Relaxed structures from a DFT study of these cases:
- Ag in place of one Al atom in the top plane of the Al-terminated θ-CuAl2(001) surface
- Ag in place of one Al atom 2.3 Å below the Al-terminated θ-CuAl2(001) surface
- Ag in place of one Al atom 4.7 Å below the Al-terminated θ-CuAl2(001) surface

They can include metastable forms, forms that only their symmetry keeps from distorting, and reference structures, such as a clean host or a free molecule. Many lattices were held, and may come from another functional. Learned potentials proposed many of the starting structures, and made any amorphous part.

A slab (48 Al and 20 Cu atoms), relaxed in rev-vdW-DF2 with the first 24 atoms held:
68
Lattice="8.5418 0 0 0 8.5418 0 0 0 25.7" pbc="T T F"
Al 2.135 0.783 5.5
Al 5.054 2.135 5.5
Al 7.758 2.135 5.5
Al 2.135 3.488 5.5
Al 6.406 5.054 5.5
Al 0.783 6.406 5.5
Al 3.488 6.406 5.5
Al 6.406 7.758 5.5
Cu 0 0 6.717
Cu 4.271 0 6.717
Cu 0 4.271 6.717
Cu 4.271 4.271 6.717
Al 6.406 0.783 7.934
Al 0.783 2.135 7.934
Al 3.488 2.135 7.934
Al 6.406 3.488 7.934
Al 2.135 5.054 7.934
Al 5.054 6.406 7.934
Al 7.758 6.406 7.934
Al 2.135 7.758 7.934
Cu 0 0 9.15
Cu 4.271 0 9.15
Cu 0 4.271 9.15
Cu 4.271 4.271 9.15
Al 2.135 0.778 10.365
Al 5.049 2.135 10.365
Al 7.765 2.135 10.366
Al 2.135 3.494 10.366
Al 6.406 5.048 10.366
Al 0.779 6.406 10.365
Al 3.495 6.406 10.366
Al 6.406 7.764 10.365
Cu 4.271 0 11.562
Cu 0 4.271 11.562
Cu 4.271 4.27 11.562
Cu 0 8.541 11.561
Al 6.407 0.777 12.748
Al 0.777 2.134 12.748
Al 3.493 2.135 12.748
Al 6.407 3.493 12.747
Al 2.136 5.048 12.749
Al 5.047 6.405 12.748
Al 7.763 6.405 12.747
Al 2.136 7.764 12.747
Cu 4.272 -0.001 13.986
Cu 0 4.27 13.986
Cu 4.271 4.268 13.987
Cu 0.001 8.539 13.986
Al 2.136 0.783 15.155
Al 5.063 2.132 15.156
Al 7.762 2.132 15.154
Al 2.136 3.482 15.153
Al 6.408 5.053 15.155
Al 0.791 6.403 15.155
Al 3.49 6.403 15.153
Al 6.408 7.753 15.153
Cu 0.004 4.268 16.473
Cu 4.277 4.265 16.473
Cu 0.006 8.536 16.472
Cu 4.276 8.539 16.472
Al 6.414 0.813 17.446
Al 0.825 2.131 17.446
Al 3.449 2.131 17.442
Al 6.413 3.439 17.444
Al 2.142 5.083 17.445
Al 5.093 6.403 17.446
Al 7.718 6.403 17.442
Al 2.144 7.709 17.442

A slab (1 Ag, 47 Al and 20 Cu atoms), relaxed in rev-vdW-DF2 with the first 24 atoms held:
68
Lattice="8.5418 0 0 0 8.5418 0 0 0 25.7" pbc="T T F"
Al 2.135 0.783 5.5
Al 5.054 2.135 5.5
Al 7.758 2.135 5.5
Al 2.135 3.488 5.5
Al 6.406 5.054 5.5
Al 0.783 6.406 5.5
Al 3.488 6.406 5.5
Al 6.406 7.758 5.5
Cu 0 0 6.717
Cu 4.271 0 6.717
Cu 0 4.271 6.717
Cu 4.271 4.271 6.717
Al 6.406 0.783 7.934
Al 0.783 2.135 7.934
Al 3.488 2.135 7.934
Al 6.406 3.488 7.934
Al 2.135 5.054 7.934
Al 5.054 6.406 7.934
Al 7.758 6.406 7.934
Al 2.135 7.758 7.934
Cu 0 0 9.15
Cu 4.271 0 9.15
Cu 0 4.271 9.15
Cu 4.271 4.271 9.15
Al 6.404 5.053 10.349
Al 3.484 6.407 10.348
Al 2.13 0.775 10.362
Al 5.042 2.135 10.36
Al 7.76 2.135 10.364
Al 2.129 3.495 10.36
Al 0.777 6.407 10.363
Al 6.404 7.762 10.351
Cu 4.264 4.273 11.559
Cu 8.537 4.274 11.563
Cu 4.264 8.54 11.562
Cu 8.538 8.54 11.565
Al 6.403 0.777 12.762
Al 0.762 2.135 12.764
Al 3.479 2.135 12.756
Al 6.402 3.492 12.757
Al 2.12 5.059 12.766
Al 5.032 6.408 12.769
Al 7.759 6.408 12.782
Al 2.119 7.759 12.773
Cu 4.245 0.002 13.984
Cu 4.244 4.271 13.977
Cu 8.528 4.28 13.997
Cu 8.528 8.536 14.004
Al 5.069 2.136 15.149
Al 2.093 3.486 15.149
Al 6.373 5.056 15.109
Al 6.374 7.762 15.119
Al 2.095 0.776 15.162
Al 7.758 2.139 15.159
Al 0.767 6.408 15.222
Al 3.523 6.407 15.192
Cu 4.253 0.076 16.441
Cu 4.243 4.188 16.424
Cu 8.499 4.321 16.505
Cu 8.501 8.493 16.521
Al 7.279 6.407 17.424
Al 6.382 0.833 17.479
Al 0.713 2.142 17.503
Al 3.358 2.134 17.453
Al 6.372 3.505 17.497
Al 2.14 5.06 17.468
Al 2.145 7.724 17.468
Ag 4.661 6.39 17.825

A slab (1 Ag, 47 Al and 20 Cu atoms), relaxed in rev-vdW-DF2 with the first 24 atoms held:
68
Lattice="8.5418 0 0 0 8.5418 0 0 0 25.7" pbc="T T F"
Al 2.135 0.783 5.5
Al 5.054 2.135 5.5
Al 7.758 2.135 5.5
Al 2.135 3.488 5.5
Al 6.406 5.054 5.5
Al 0.783 6.406 5.5
Al 3.488 6.406 5.5
Al 6.406 7.758 5.5
Cu 0 0 6.717
Cu 4.271 0 6.717
Cu 0 4.271 6.717
Cu 4.271 4.271 6.717
Al 6.406 0.783 7.934
Al 0.783 2.135 7.934
Al 3.488 2.135 7.934
Al 6.406 3.488 7.934
Al 2.135 5.054 7.934
Al 5.054 6.406 7.934
Al 7.758 6.406 7.934
Al 2.135 7.758 7.934
Cu 0 0 9.15
Cu 4.271 0 9.15
Cu 0 4.271 9.15
Cu 4.271 4.271 9.15
Al 2.14 0.777 10.357
Al 5.05 2.135 10.364
Al 7.767 2.135 10.351
Al 2.14 3.493 10.356
Al 6.41 5.052 10.359
Al 0.766 6.406 10.358
Al 3.483 6.406 10.364
Al 6.41 7.759 10.357
Cu 0.002 0.002 11.552
Cu 0.002 4.266 11.552
Cu 4.276 4.28 11.563
Cu 4.276 8.53 11.562
Al 6.408 0.775 12.748
Al 0.82 2.133 12.737
Al 6.408 3.492 12.748
Al 3.526 2.134 12.76
Al 2.14 5.035 12.772
Al 5.073 6.404 12.776
Al 7.798 6.403 12.795
Al 2.14 7.772 12.769
Cu 8.539 0.082 13.962
Cu 8.537 4.181 13.963
Cu 4.297 4.27 13.993
Cu 4.297 8.536 13.991
Ag 0.954 6.401 15.033
Al 6.456 5.045 15.148
Al 6.457 7.757 15.14
Al 2.166 0.765 15.164
Al 5.047 2.13 15.159
Al 7.747 2.129 15.168
Al 2.165 3.495 15.161
Al 3.577 6.402 15.204
Cu 0.016 0.063 16.457
Cu 0.008 4.197 16.46
Cu 4.29 4.295 16.495
Cu 4.285 8.511 16.491
Al 0.919 2.131 17.438
Al 6.405 3.426 17.449
Al 5.276 6.406 17.439
Al 7.918 6.403 17.371
Al 6.409 0.792 17.459
Al 3.534 2.134 17.495
Al 2.108 5.085 17.457
Al 2.112 7.701 17.454

A slab (1 Ag, 47 Al and 20 Cu atoms), relaxed in rev-vdW-DF2 with the first 24 atoms held:
68
Lattice="8.5418 0 0 0 8.5418 0 0 0 25.7" pbc="T T F"
Al 2.135 0.783 5.5
Al 5.054 2.135 5.5
Al 7.758 2.135 5.5
Al 2.135 3.488 5.5
Al 6.406 5.054 5.5
Al 0.783 6.406 5.5
Al 3.488 6.406 5.5
Al 6.406 7.758 5.5
Cu 0 0 6.717
Cu 4.271 0 6.717
Cu 0 4.271 6.717
Cu 4.271 4.271 6.717
Al 6.406 0.783 7.934
Al 0.783 2.135 7.934
Al 3.488 2.135 7.934
Al 6.406 3.488 7.934
Al 2.135 5.054 7.934
Al 5.054 6.406 7.934
Al 7.758 6.406 7.934
Al 2.135 7.758 7.934
Cu 0 0 9.15
Cu 4.271 0 9.15
Cu 0 4.271 9.15
Cu 4.271 4.271 9.15
Al 7.736 2.135 10.338
Al 2.135 0.774 10.359
Al 5.04 2.135 10.359
Al 2.135 3.493 10.358
Al 6.412 5.048 10.36
Al 0.743 6.406 10.391
Al 3.462 6.406 10.352
Al 6.412 7.76 10.359
Cu 0.007 0.064 11.55
Cu 0.008 4.204 11.55
Cu 4.26 4.271 11.561
Cu 4.262 8.539 11.561
Al 6.406 0.76 12.758
Al 0.796 2.133 12.753
Al 3.507 2.132 12.752
Al 6.406 3.509 12.757
Al 2.105 5.038 12.755
Al 4.949 6.404 12.767
Ag 7.611 6.404 12.783
Al 2.105 7.772 12.754
Cu 0.014 0.062 13.997
Cu 0.013 4.202 13.996
Cu 4.26 4.265 13.993
Cu 4.259 8.541 13.994
Al 6.413 5.055 15.149
Al 0.755 6.401 15.106
Al 6.413 7.747 15.147
Al 2.135 0.779 15.171
Al 5.044 2.13 15.166
Al 7.73 2.13 15.166
Al 2.136 3.479 15.166
Al 3.455 6.401 15.166
Cu 4.266 4.274 16.474
Cu 8.533 4.26 16.468
Cu 4.264 8.525 16.476
Cu 8.537 8.539 16.47
Al 5.121 6.399 17.449
Al 7.751 6.4 17.447
Al 6.399 0.807 17.456
Al 0.814 2.13 17.452
Al 3.444 2.129 17.457
Al 6.398 3.437 17.453
Al 2.122 5.076 17.457
Al 2.125 7.697 17.45
